Relaxed structures from a DFT study of F on C's site next to Ti on Si's site in SiC (P63mc); 4H polytype

They can include metastable forms, forms that only their symmetry keeps from distorting, and reference structures, such as a clean host or a free molecule. Many lattices were held, and may come from another functional. Learned potentials proposed many of the starting structures, and made any amorphous part.

A supercell with the defect (47 C, 1 F, 47 Si and 1 Ti atoms, charge -1), relaxed in r2SCAN:
96
Lattice="9.2337 5.3311 0 -9.2337 5.3311 0 0 5.3311 10.0772" pbc="T T T"
Si -9.207 5.341 0.026
Si 0.024 5.325 0
Si -4.606 7.984 0.004
Si -1.49 7.983 0.048
Si 1.582 7.994 0.048
C -1.539 2.677 1.882
C 1.555 2.672 1.862
C -6.164 5.33 1.89
C -3.114 5.344 1.864
C 0.04 5.344 1.869
C 3.086 5.328 1.884
C 6.158 5.324 1.885
C -4.631 7.99 1.899
C -1.519 7.988 1.937
C 1.56 7.988 1.93
C 4.604 7.997 1.865
C 0.002 10.666 1.899
Si -1.538 4.517 2.414
Si 0.039 1.768 2.463
Si -4.625 4.44 2.518
Si 1.549 4.44 2.516
Si 4.616 4.436 2.521
Si -6.159 7.105 2.529
Si -3.082 7.118 2.522
Si 0.018 7.106 2.546
Si 3.084 7.098 2.534
Si 6.119 7.089 2.461
Si -1.535 9.773 2.531
Si 1.539 9.772 2.536
C -1.542 4.537 4.249
C 6.128 7.095 4.339
C 0.013 12.44 4.332
C 1.537 4.441 4.409
C -6.181 7.112 4.427
C -3.094 7.126 4.403
C 0.004 7.108 4.433
C 3.076 7.105 4.416
C -4.623 9.776 4.414
C -1.543 9.779 4.419
C 1.522 9.784 4.43
C 4.609 9.772 4.409
Si 7.684 8.046 4.508
Si -3.081 5.349 5.015
Si -0.001 5.328 5.034
Si 3.072 5.329 5.05
Si -4.633 7.999 5.047
Si -1.545 7.998 5.045
Si 4.615 7.993 5.049
Si -3.079 10.657 5.047
Si 3.068 10.663 5.049
Si -7.727 8.011 5.056
Si 1.537 8.002 5.054
Si -0.027 10.687 5.053
F 7.705 8.328 6.087
C 0.003 5.324 6.924
C 4.591 7.926 6.9
C -4.656 7.972 6.93
C -1.54 8 6.927
C 1.526 8.014 6.935
C -6.178 10.637 6.929
C -3.111 10.602 6.92
C -0.057 10.722 6.941
C 3.068 10.653 6.929
C 6.183 10.704 6.873
C 1.455 13.331 6.949
Si -1.536 6.209 7.537
Si 1.527 6.218 7.543
Si -3.101 8.859 7.539
Si -0.02 8.921 7.546
Si 3.105 8.868 7.543
Si -4.62 11.535 7.536
Si 4.631 11.518 7.535
Ti 6.429 8.735 7.622
Si -6.201 8.869 7.554
Si 1.511 11.56 7.559
Si -1.663 11.621 7.667
Si -0.08 14.236 7.751
C 1.548 6.226 9.446
C -3.077 8.877 9.442
C 0.012 8.887 9.445
C 3.099 8.884 9.443
C -4.618 11.545 9.44
C 4.634 11.537 9.442
C -1.523 6.212 9.45
C -6.145 8.88 9.451
C 1.552 11.558 9.456
C 6.191 8.864 9.6
C -1.529 11.511 9.553
C 0.079 14.236 9.607
Si -1.532 7.995 10.049
Si 1.559 8.001 10.048
Si -4.612 7.988 10.051
Si 6.173 10.65 10.075
Si -6.152 10.659 10.067
Si -3.089 10.654 10.073
Si 3.091 10.658 10.063

A supercell with the defect (47 C, 1 F, 47 Si and 1 Ti atoms, charge -1), relaxed in HSE06:
96
Lattice="9.2337 5.3311 0 -9.2337 5.3311 0 0 5.3311 10.0772" pbc="T T T"
Si -9.208 5.34 0.023
Si -3.09 5.322 -0.001
Si 0.027 5.322 0.004
Si -4.605 7.984 0.004
Si 1.581 7.994 0.046
Si -1.49 7.98 0.051
C -1.539 2.676 1.884
C 1.557 2.672 1.86
C -6.163 5.33 1.891
C -3.115 5.344 1.868
C 0.041 5.343 1.873
C 3.086 5.328 1.884
C 6.159 5.322 1.881
C -4.63 7.99 1.899
C -1.519 7.987 1.94
C 1.559 7.989 1.929
C 4.602 7.998 1.863
C 0.003 10.664 1.897
Si -1.537 4.516 2.417
Si 0.042 1.767 2.459
Si -4.626 4.439 2.519
Si 1.551 4.44 2.518
Si 4.617 4.436 2.52
Si -6.159 7.106 2.529
Si -3.082 7.117 2.524
Si 0.018 7.107 2.547
Si 3.083 7.098 2.533
Si 6.116 7.087 2.455
Si -1.535 9.773 2.53
Si 1.539 9.772 2.536
C -1.541 4.533 4.256
C 6.124 7.093 4.331
C 0.016 12.438 4.326
C 1.538 4.441 4.41
C -6.18 7.113 4.427
C -3.093 7.125 4.406
C 0.004 7.108 4.434
C 3.074 7.104 4.415
C -4.622 9.776 4.414
C -1.543 9.78 4.419
C 1.522 9.785 4.431
C 4.608 9.772 4.41
Si 7.683 8.041 4.497
Si -3.081 5.347 5.018
Si 0 5.328 5.036
Si 3.073 5.329 5.049
Si -4.633 7.999 5.047
Si -1.545 7.999 5.046
Si 4.613 7.992 5.045
Si -3.079 10.659 5.045
Si 3.068 10.664 5.049
Si -7.727 8.01 5.056
Si 1.537 8.003 5.054
Si -0.027 10.688 5.052
F 7.698 8.277 6.082
C 0.007 5.332 6.924
C 4.59 7.928 6.898
C -4.657 7.976 6.931
C -1.539 8.004 6.928
C 1.527 8.019 6.935
C -6.177 10.639 6.929
C -3.108 10.608 6.921
C -0.061 10.728 6.944
C 3.068 10.657 6.93
C 6.186 10.705 6.878
C 1.448 13.335 6.95
Si -1.535 6.212 7.538
Si 1.53 6.223 7.542
Si -3.101 8.863 7.54
Si -0.02 8.925 7.547
Si 3.106 8.871 7.541
Si -4.621 11.536 7.536
Si 4.632 11.521 7.535
Ti 6.433 8.729 7.615
Si -6.205 8.871 7.554
Si 1.51 11.564 7.56
Si -1.662 11.621 7.682
Si -0.092 14.248 7.748
C -1.522 6.214 9.45
C 1.548 6.225 9.445
C -3.077 8.877 9.443
C 0.013 8.887 9.446
C 3.101 8.884 9.442
C -4.618 11.545 9.441
C 4.635 11.538 9.441
C -6.146 8.88 9.451
C 1.552 11.558 9.457
C 6.193 8.861 9.593
C -1.527 11.506 9.562
C 0.076 14.233 9.605
Si -4.613 7.988 10.049
Si -1.531 7.996 10.049
Si 1.561 8.001 10.047
Si 6.175 10.648 10.071
Si -6.152 10.659 10.067
Si 3.093 10.658 10.062

A supercell with the defect (47 C, 1 F, 47 Si and 1 Ti atoms, charge -1), relaxed in PBEsol:
96
Lattice="9.2337 5.3311 0 -9.2337 5.3311 0 0 5.3311 10.0772" pbc="T T T"
Si -9.206 5.345 0.028
Si -1.489 7.989 0.032
Si 1.587 7.992 0.051
C -1.54 2.678 1.887
C 1.554 2.672 1.863
C -6.166 5.329 1.89
C -3.119 5.347 1.857
C 0.04 5.346 1.862
C 3.085 5.329 1.886
C 6.157 5.324 1.888
C -4.631 7.991 1.893
C -1.52 7.987 1.929
C 1.561 7.986 1.933
C 4.605 7.996 1.871
C -0.001 10.665 1.902
Si -1.54 4.52 2.403
Si 0.037 1.769 2.466
Si -4.626 4.44 2.517
Si 1.548 4.441 2.516
Si 4.616 4.435 2.52
Si -6.159 7.105 2.528
Si -3.082 7.118 2.516
Si 0.015 7.105 2.544
Si 3.086 7.098 2.54
Si 6.123 7.091 2.47
Si -1.536 9.771 2.53
Si 1.537 9.771 2.535
C -1.544 4.548 4.241
C 0.017 12.439 4.341
C 1.537 4.442 4.409
C -6.18 7.111 4.426
C -3.094 7.128 4.4
C 0.005 7.107 4.434
C 3.08 7.106 4.425
C 6.135 7.098 4.362
C -4.624 9.775 4.414
C -1.543 9.778 4.419
C 1.521 9.783 4.43
C 4.608 9.773 4.409
Si 7.69 8.056 4.516
Si -0.003 5.327 5.036
Si -3.083 5.351 5.009
Si -4.633 7.998 5.047
Si -1.546 7.996 5.043
Si 3.067 10.661 5.048
Si 3.073 5.327 5.053
Si -7.722 8.01 5.058
Si 1.537 8.001 5.055
Si 4.618 7.997 5.056
Si -3.081 10.653 5.052
Si -0.026 10.685 5.054
F 7.769 8.412 6.113
C -0.002 5.307 6.928
C 4.6 7.929 6.916
C -4.659 7.962 6.932
C -1.542 7.99 6.927
C 1.521 8.007 6.937
C -6.178 10.632 6.932
C -3.115 10.589 6.922
C 3.063 10.646 6.93
C -0.062 10.719 6.941
C 6.175 10.69 6.872
C 1.457 13.326 6.949
Si -1.537 6.203 7.542
Si 1.523 6.212 7.545
Si -3.104 8.848 7.541
Si -0.024 8.918 7.547
Si 3.099 8.864 7.547
Si -4.62 11.529 7.538
Si 4.624 11.511 7.536
Ti 6.416 8.744 7.602
Si -6.2 8.863 7.555
Si -1.669 11.628 7.64
Si 1.51 11.553 7.558
Si -0.066 14.215 7.753
C 1.548 6.227 9.447
C -3.076 8.876 9.442
C 0.009 8.887 9.445
C 3.096 8.886 9.444
C -4.622 11.545 9.438
C 4.632 11.538 9.442
C -1.524 6.213 9.452
C -6.143 8.879 9.452
C -1.531 11.521 9.535
C 1.552 11.559 9.453
C 6.19 8.87 9.58
C 0.085 14.24 9.609
Si 1.557 8.002 10.049
Si -4.611 7.987 10.054
Si -1.533 7.995 10.051
Si -6.154 10.658 10.068
Si -3.09 10.658 10.063
Si 0.022 10.66 10.068
Si 3.09 10.659 10.065
Si 6.171 10.652 10.075
Si -4.607 13.317 10.074

A supercell with the defect (47 C, 1 F, 47 Si and 1 Ti atoms, charge -1), relaxed in RPBE:
96
Lattice="9.2337 5.3311 0 -9.2337 5.3311 0 0 5.3311 10.0772" pbc="T T T"
Si -9.207 5.343 0.024
Si -4.609 7.984 0.002
Si -1.488 7.985 0.038
Si 1.586 7.992 0.05
C -1.539 2.677 1.887
C 1.557 2.673 1.859
C -6.166 5.329 1.89
C -3.119 5.346 1.862
C 0.042 5.344 1.868
C 3.086 5.328 1.885
C 6.158 5.323 1.886
C -4.632 7.99 1.897
C -1.519 7.987 1.933
C 1.56 7.987 1.933
C 4.604 7.998 1.867
C 0 10.663 1.898
Si -1.539 4.52 2.408
Si 0.042 1.766 2.459
Si -4.627 4.44 2.519
Si 1.55 4.44 2.518
Si 4.616 4.435 2.521
Si -6.16 7.105 2.529
Si -3.083 7.118 2.52
Si 0.016 7.106 2.546
Si 3.085 7.097 2.537
Si 6.119 7.089 2.465
Si -1.535 9.772 2.53
Si 1.537 9.772 2.536
C -1.544 4.544 4.25
C 0.023 12.435 4.327
C 1.537 4.441 4.41
C -6.18 7.111 4.427
C -3.094 7.128 4.402
C 0.004 7.107 4.435
C 3.077 7.105 4.42
C 6.13 7.096 4.35
C -4.623 9.776 4.414
C -1.543 9.779 4.419
C 1.521 9.784 4.431
C 4.607 9.773 4.41
Si 7.691 8.047 4.493
Si -0.002 5.328 5.037
Si -3.083 5.35 5.012
Si -4.633 7.999 5.048
Si -1.546 7.998 5.044
Si -3.08 10.656 5.049
Si 3.067 10.663 5.049
Si 3.072 5.328 5.052
Si -7.724 8.009 5.057
Si 1.537 8.002 5.055
Si 4.616 7.995 5.051
Si -0.026 10.687 5.053
F 7.776 8.325 6.101
C 0.001 5.315 6.927
C 4.593 7.93 6.907
C -4.66 7.969 6.932
C -1.541 7.996 6.928
C 1.521 8.014 6.937
C -6.177 10.636 6.932
C -3.11 10.598 6.92
C -0.066 10.728 6.942
C 3.063 10.652 6.93
C 6.179 10.699 6.872
C 1.451 13.331 6.95
Si -1.537 6.207 7.539
Si 1.525 6.217 7.543
Si -3.103 8.855 7.54
Si -0.024 8.925 7.546
Si 3.101 8.868 7.544
Si -4.618 11.534 7.537
Si 4.626 11.516 7.535
Ti 6.418 8.742 7.617
Si -6.204 8.867 7.554
Si 1.508 11.559 7.559
Si -1.67 11.633 7.662
Si -0.08 14.225 7.753
C 1.548 6.227 9.445
C -3.077 8.877 9.442
C 0.011 8.887 9.444
C 3.098 8.886 9.442
C -4.621 11.545 9.439
C 4.633 11.538 9.441
C -1.524 6.213 9.45
C -6.144 8.88 9.451
C -1.529 11.514 9.549
C 1.552 11.558 9.455
C 6.188 8.867 9.595
C 0.083 14.237 9.609
Si -1.532 7.996 10.05
Si 1.559 8.002 10.046
Si -4.612 7.988 10.051
Si -6.154 10.659 10.067
Si -3.091 10.655 10.069
Si 0.025 10.656 10.075
Si 3.091 10.658 10.064
Si 6.172 10.652 10.075
